Relaxed structures from a DFT study of HCl adsorbed on bare IrO2(110)

They can include metastable forms and reference structures, such as a clean host or a free molecule. Learned potentials proposed many of the starting structures, and made any amorphous part.

A slab (1 Cl, 1 H, 36 Ir and 72 O atoms), relaxed in vdW-DF2 with the first 36 atoms held:
110
Lattice="11.7722 0 0 -4.5189 10.8703 0 0 0 26.8606" pbc="T T F"
O 0 0 5.165
O 9.057 1.812 5.165
O 6.342 3.623 5.165
O 3.626 5.435 5.165
O 0.911 7.247 5.165
O -1.804 9.058 5.165
O 2.477 0.772 6.416
Ir 4.528 0.906 6.416
Ir 10.415 0.906 6.416
O 6.58 1.039 6.416
O -0.238 2.584 6.416
Ir 1.813 2.718 6.416
Ir 7.7 2.718 6.416
O 3.865 2.851 6.416
O 8.82 4.396 6.416
Ir -0.902 4.529 6.416
Ir 4.984 4.529 6.416
O 1.15 4.662 6.416
O 6.104 6.207 6.416
Ir 2.269 6.341 6.416
Ir 8.155 6.341 6.416
O -1.566 6.474 6.416
O 3.389 8.019 6.416
Ir -0.446 8.152 6.416
Ir 5.44 8.152 6.416
O 7.491 8.287 6.416
O 0.674 9.831 6.416
Ir -3.161 9.964 6.416
Ir 2.725 9.964 6.416
O 4.776 10.098 6.416
O 0 0 7.665
O 9.057 1.812 7.665
O 6.342 3.623 7.665
O 3.626 5.435 7.665
O 0.911 7.247 7.665
O -1.804 9.058 7.665
O 4.68 1.133 8.41
O 1.981 2.947 8.406
O -0.734 4.68 8.382
O 5.514 8.365 8.382
O 2.872 10.207 8.406
O 8.299 6.556 8.516
O 8.474 3.844 9.536
O 5.727 5.677 9.536
O 2.126 0.24 9.593
O -0.58 2.039 9.578
Ir 6.42 3.74 9.644
O 3.017 7.494 9.578
O 0.317 9.302 9.593
Ir 0.079 0.097 9.703
Ir 5.957 0.114 9.665
Ir 3.249 1.921 9.665
Ir 9.135 1.907 9.684
Ir 0.538 3.721 9.652
Ir -2.216 5.515 9.73
Ir 3.685 5.543 9.684
Ir 6.855 7.318 9.73
Ir 0.971 7.357 9.703
Ir -1.733 9.164 9.718
Ir 4.141 9.172 9.652
O 7.078 1.794 9.784
O 4.371 3.601 9.784
O 1.636 5.408 9.785
O -1.091 7.205 9.826
O 7.984 9.005 9.826
O 5.277 10.834 9.784
O 4.537 0.918 10.925
O 1.837 2.742 10.926
O -0.879 4.491 10.917
O 5.396 8.159 10.917
O 2.739 9.996 10.926
O 0.181 0.273 11.732
O 9.211 2.018 11.713
O 6.702 4.163 11.657
O 3.759 5.656 11.713
Ir 7.984 6.085 11.706
O 1.095 7.519 11.732
O -1.622 9.331 11.747
O -2.918 7.389 12.446
Ir 4.724 1.198 12.893
Ir 1.986 3.011 12.903
O 9.01 4.606 12.94
Ir -0.727 4.867 12.903
O 6.226 6.464 12.942
Ir 5.685 8.444 12.904
Ir 2.93 10.236 12.903
O 2.689 1.087 13.047
Ir 10.609 1.204 13.01
O 6.762 1.307 12.981
O -0.071 2.892 13.018
Ir 7.907 2.965 13.002
O 4.042 3.122 12.981
Ir 5.133 4.816 13.003
O 1.328 4.95 13.014
Ir 2.47 6.635 13.01
O 3.61 8.291 13.018
O 0.883 10.147 13.047
O 4.973 10.373 13.014
Ir -0.212 8.44 13.066
Ir -2.986 10.29 13.066
O -1.063 6.684 13.294
O 7.492 8.831 13.294
O 0.258 0.481 14.23
O 9.234 2.037 14.203
O 6.507 3.87 14.174
O 3.767 5.685 14.203
O 1.257 7.669 14.23
O -1.559 9.425 14.217
H 7.328 5.079 15.41
Cl 8.009 6.085 15.898

A slab (1 Cl, 1 H, 36 Ir and 72 O atoms), relaxed in rev-vdW-DF2 with the first 36 atoms held:
110
Lattice="11.4679 0 0 -4.4021 10.5894 0 0 0 26.1664" pbc="T T F"
O 0 0 5.032
O 8.823 1.765 5.032
O 6.178 3.529 5.032
O 3.533 5.295 5.032
O 0.888 7.06 5.032
O -1.757 8.824 5.032
O 2.413 0.752 6.25
Ir 4.411 0.883 6.25
Ir 10.146 0.883 6.25
O 6.41 1.012 6.25
O -0.232 2.517 6.25
Ir 1.766 2.648 6.25
Ir 7.501 2.648 6.25
O 3.765 2.778 6.25
O 8.592 4.282 6.25
Ir -0.879 4.412 6.25
Ir 4.855 4.412 6.25
O 1.12 4.542 6.25
O 5.946 6.046 6.25
Ir 2.21 6.177 6.25
Ir 7.944 6.177 6.25
O -1.526 6.307 6.25
O 3.301 7.812 6.25
Ir -0.435 7.941 6.25
Ir 5.3 7.941 6.25
O 7.297 8.072 6.25
O 0.656 9.577 6.25
Ir -3.08 9.707 6.25
Ir 2.655 9.707 6.25
O 4.653 9.837 6.25
O 0 0 7.467
O 8.823 1.765 7.467
O 6.178 3.529 7.467
O 3.533 5.295 7.467
O 0.888 7.06 7.467
O -1.757 8.824 7.467
O 4.275 0.667 8.197
O 1.61 2.418 8.191
O -1.034 4.179 8.193
O 7.793 5.944 8.191
O 5.152 7.733 8.197
O 2.489 9.459 8.191
O 6.781 1.558 9.333
O 4.133 3.33 9.331
O 1.486 5.095 9.336
O -1.155 6.857 9.336
O 7.666 8.624 9.331
O 5.014 10.389 9.333
Ir 3.039 1.694 9.407
Ir 8.775 1.693 9.43
Ir 0.395 3.459 9.411
Ir 6.129 3.455 9.431
Ir 3.483 5.223 9.426
Ir 9.221 5.222 9.411
Ir 0.839 6.987 9.438
Ir 6.576 6.986 9.407
Ir -1.804 8.751 9.426
Ir 3.921 8.758 9.412
Ir 1.292 10.513 9.412
Ir 7.016 10.516 9.431
O 1.948 0.057 9.518
O -0.696 1.821 9.522
O 8.127 3.586 9.522
O 5.483 5.351 9.518
O 2.837 7.114 9.509
O 0.191 8.88 9.509
O 4.466 0.971 10.625
O 1.822 2.731 10.632
O -0.823 4.495 10.639
O 8.001 6.261 10.632
O 5.36 8.026 10.625
O 2.634 9.677 10.645
O 8.722 1.613 11.395
O 6.082 3.376 11.396
O 3.439 5.129 11.392
O 0.782 6.9 11.42
O -1.874 8.674 11.392
O 6.961 10.442 11.396
Ir 4.307 0.72 12.546
Ir 5.19 7.783 12.546
O 2.314 0.602 12.631
Ir 10.036 0.725 12.637
O -0.333 2.368 12.635
Ir 1.659 2.486 12.561
Ir 7.397 2.486 12.637
O 8.492 4.131 12.636
Ir 4.76 4.245 12.638
Ir -0.984 4.255 12.571
O 5.846 5.898 12.631
Ir 2.14 5.994 12.627
Ir 7.837 6.016 12.561
O 3.21 7.64 12.577
Ir -0.577 7.807 12.627
O 0.533 9.426 12.577
Ir 2.545 9.543 12.64
Ir -3.197 9.555 12.638
O 6.301 0.851 12.668
O 3.661 2.609 12.708
O 1.018 4.378 12.724
O -1.638 6.15 12.724
O 7.181 7.912 12.708
O 4.546 9.675 12.668
O 8.739 1.639 13.804
O 6.093 3.395 13.805
O 3.453 5.142 13.804
O -1.867 8.692 13.804
O 6.974 10.459 13.805
O 0.766 6.877 13.909
H 1.202 7.531 14.513
Cl 2.438 9.382 14.938

A slab (1 Cl, 1 H, 36 Ir and 72 O atoms), relaxed in vdW-DF2 with the first 36 atoms held:
110
Lattice="11.7722 0 0 -4.5189 10.8703 0 0 0 26.8606" pbc="T T F"
O 0 0 5.165
O 9.057 1.812 5.165
O 6.342 3.623 5.165
O 3.626 5.435 5.165
O 0.911 7.247 5.165
O -1.804 9.058 5.165
O 2.477 0.772 6.416
Ir 4.528 0.906 6.416
Ir 10.415 0.906 6.416
O 6.58 1.039 6.416
O -0.238 2.584 6.416
Ir 1.813 2.718 6.416
Ir 7.7 2.718 6.416
O 3.865 2.851 6.416
O 8.82 4.396 6.416
Ir -0.902 4.529 6.416
Ir 4.984 4.529 6.416
O 1.15 4.662 6.416
O 6.104 6.207 6.416
Ir 2.269 6.341 6.416
Ir 8.155 6.341 6.416
O -1.566 6.474 6.416
O 3.389 8.019 6.416
Ir -0.446 8.152 6.416
Ir 5.44 8.152 6.416
O 7.491 8.287 6.416
O 0.674 9.831 6.416
Ir -3.161 9.964 6.416
Ir 2.725 9.964 6.416
O 4.776 10.098 6.416
O 0 0 7.665
O 9.057 1.812 7.665
O 6.342 3.623 7.665
O 3.626 5.435 7.665
O 0.911 7.247 7.665
O -1.804 9.058 7.665
O 4.41 0.714 8.421
O 1.676 2.516 8.415
O -1.038 4.324 8.417
O 8.022 6.136 8.415
O 5.309 7.969 8.421
O 2.578 9.744 8.417
O 6.967 1.608 9.603
O 4.248 3.426 9.601
O 1.531 5.239 9.607
O -1.181 7.048 9.607
O 7.875 8.861 9.601
O 5.153 10.674 9.603
Ir 3.127 1.749 9.666
Ir 9.015 1.749 9.685
Ir 0.413 3.562 9.671
Ir 6.299 3.558 9.686
Ir 3.582 5.373 9.681
Ir 9.472 5.372 9.671
Ir 0.869 7.183 9.697
Ir 6.757 7.183 9.666
Ir -1.844 8.994 9.681
Ir 4.031 9.003 9.674
Ir 1.336 10.802 9.674
Ir 7.21 10.806 9.686
O 2.009 0.071 9.76
O -0.706 1.882 9.763
O 8.351 3.694 9.763
O 5.636 5.505 9.76
O 2.919 7.316 9.755
O 0.205 9.127 9.755
O 4.575 0.982 10.922
O 1.861 2.789 10.928
O -0.854 4.601 10.935
O 8.203 6.413 10.928
O 5.493 8.225 10.922
O 2.704 9.933 10.942
O 8.972 1.684 11.704
O 6.261 3.492 11.706
O 3.548 5.292 11.703
O 0.819 7.108 11.736
O -1.906 8.931 11.703
O 7.163 10.745 11.706
Ir 4.439 0.766 12.897
Ir 1.722 2.579 12.912
Ir -0.991 4.396 12.924
Ir 8.062 6.204 12.912
O 3.315 7.867 12.945
Ir 5.345 8.017 12.897
O 0.562 9.704 12.945
O 2.393 0.645 12.996
Ir 10.32 0.771 12.988
O 6.486 0.903 13.017
O -0.324 2.458 13.001
Ir 7.612 2.578 12.988
O 8.736 4.268 13.001
Ir 4.906 4.384 12.991
O 6.019 6.08 12.996
Ir 2.22 6.176 12.98
Ir -0.58 8.044 12.98
Ir -3.266 9.836 12.991
Ir 2.631 9.824 12.999
O 4.686 9.959 13.017
O 3.777 2.704 13.06
O 1.065 4.52 13.077
O -1.666 6.342 13.077
O 7.389 8.15 13.06
O 8.985 1.704 14.178
O 6.27 3.506 14.18
O 3.562 5.299 14.179
O -1.905 8.947 14.179
O 7.173 10.759 14.18
O 0.792 7.068 14.299
H 1.209 7.692 14.932
Cl 2.542 9.69 15.354

A slab (36 Ir and 72 O atoms), relaxed in rev-vdW-DF2 with the first 36 atoms held:
108
Lattice="11.4679 0 0 -4.4021 10.5894 0 0 0 26.1664" pbc="T T F"
O 0 0 5.032
O 8.823 1.765 5.032
O 6.178 3.529 5.032
O 3.533 5.295 5.032
O 0.888 7.06 5.032
O -1.757 8.824 5.032
O 2.413 0.752 6.25
Ir 4.411 0.883 6.25
Ir 10.146 0.883 6.25
O 6.41 1.012 6.25
O -0.232 2.517 6.25
Ir 1.766 2.648 6.25
Ir 7.501 2.648 6.25
O 3.765 2.778 6.25
O 8.592 4.282 6.25
Ir -0.879 4.412 6.25
Ir 4.855 4.412 6.25
O 1.12 4.542 6.25
O 5.946 6.046 6.25
Ir 2.21 6.177 6.25
Ir 7.944 6.177 6.25
O -1.526 6.307 6.25
O 3.301 7.812 6.25
Ir -0.435 7.941 6.25
Ir 5.3 7.941 6.25
O 7.297 8.072 6.25
O 0.656 9.577 6.25
Ir -3.08 9.707 6.25
Ir 2.655 9.707 6.25
O 4.653 9.837 6.25
O 0 0 7.467
O 8.823 1.765 7.467
O 6.178 3.529 7.467
O 3.533 5.295 7.467
O 0.888 7.06 7.467
O -1.757 8.824 7.467
O 4.588 1.147 8.183
O 1.958 2.915 8.181
O -0.687 4.611 8.161
O 5.41 8.194 8.161
O 2.828 9.986 8.181
O 8.107 6.421 8.27
O 2.087 0.258 9.312
O -0.551 2.009 9.3
O 8.271 3.768 9.265
O 5.594 5.554 9.265
O 2.954 7.322 9.3
O 0.325 9.086 9.312
Ir 0.094 0.118 9.443
Ir 5.821 0.138 9.403
Ir 3.183 1.898 9.403
Ir 8.915 1.883 9.429
Ir 0.539 3.649 9.392
Ir 6.274 3.673 9.392
Ir 3.607 5.425 9.429
Ir 0.961 7.191 9.443
Ir 4.05 8.958 9.392
O 6.914 1.777 9.545
O 4.277 3.536 9.545
O 1.61 5.294 9.546
Ir -2.141 5.399 9.463
Ir 6.695 7.155 9.463
Ir -1.67 8.954 9.456
O 5.159 10.578 9.546
O -1.045 7.048 9.579
O 7.797 8.8 9.579
O 4.421 0.896 10.625
O 1.793 2.676 10.626
O -0.855 4.383 10.619
O 5.263 7.952 10.619
O 2.671 9.743 10.626
O 6.567 4.113 11.345
O 0.213 0.318 11.413
O 9.006 2.022 11.398
O 3.7 5.562 11.398
Ir 7.806 5.97 11.386
O 1.1 7.378 11.413
O -1.538 9.153 11.428
O -2.799 7.263 12.097
Ir 4.641 1.227 12.532
Ir 1.967 2.994 12.543
Ir -0.679 4.8 12.541
Ir 5.581 8.275 12.541
Ir 2.897 10.025 12.543
Ir 10.371 1.227 12.649
O 6.626 1.321 12.608
Ir 7.732 2.944 12.649
O 3.966 3.095 12.608
O 8.806 4.556 12.609
Ir 5.041 4.74 12.649
O 1.324 4.881 12.64
O 6.116 6.351 12.609
Ir 2.442 6.517 12.649
O 4.887 10.156 12.64
O 2.658 1.122 12.68
O -0.036 2.877 12.658
O 3.558 8.131 12.658
Ir -0.167 8.288 12.699
O 0.904 9.945 12.68
Ir -2.863 10.087 12.699
O -1.007 6.579 12.928
O 7.35 8.655 12.928
O 0.297 0.53 13.842
O 9.023 2.031 13.822
O 6.343 3.777 13.774
O 3.703 5.581 13.822
O 1.263 7.537 13.842
O -1.47 9.254 13.83
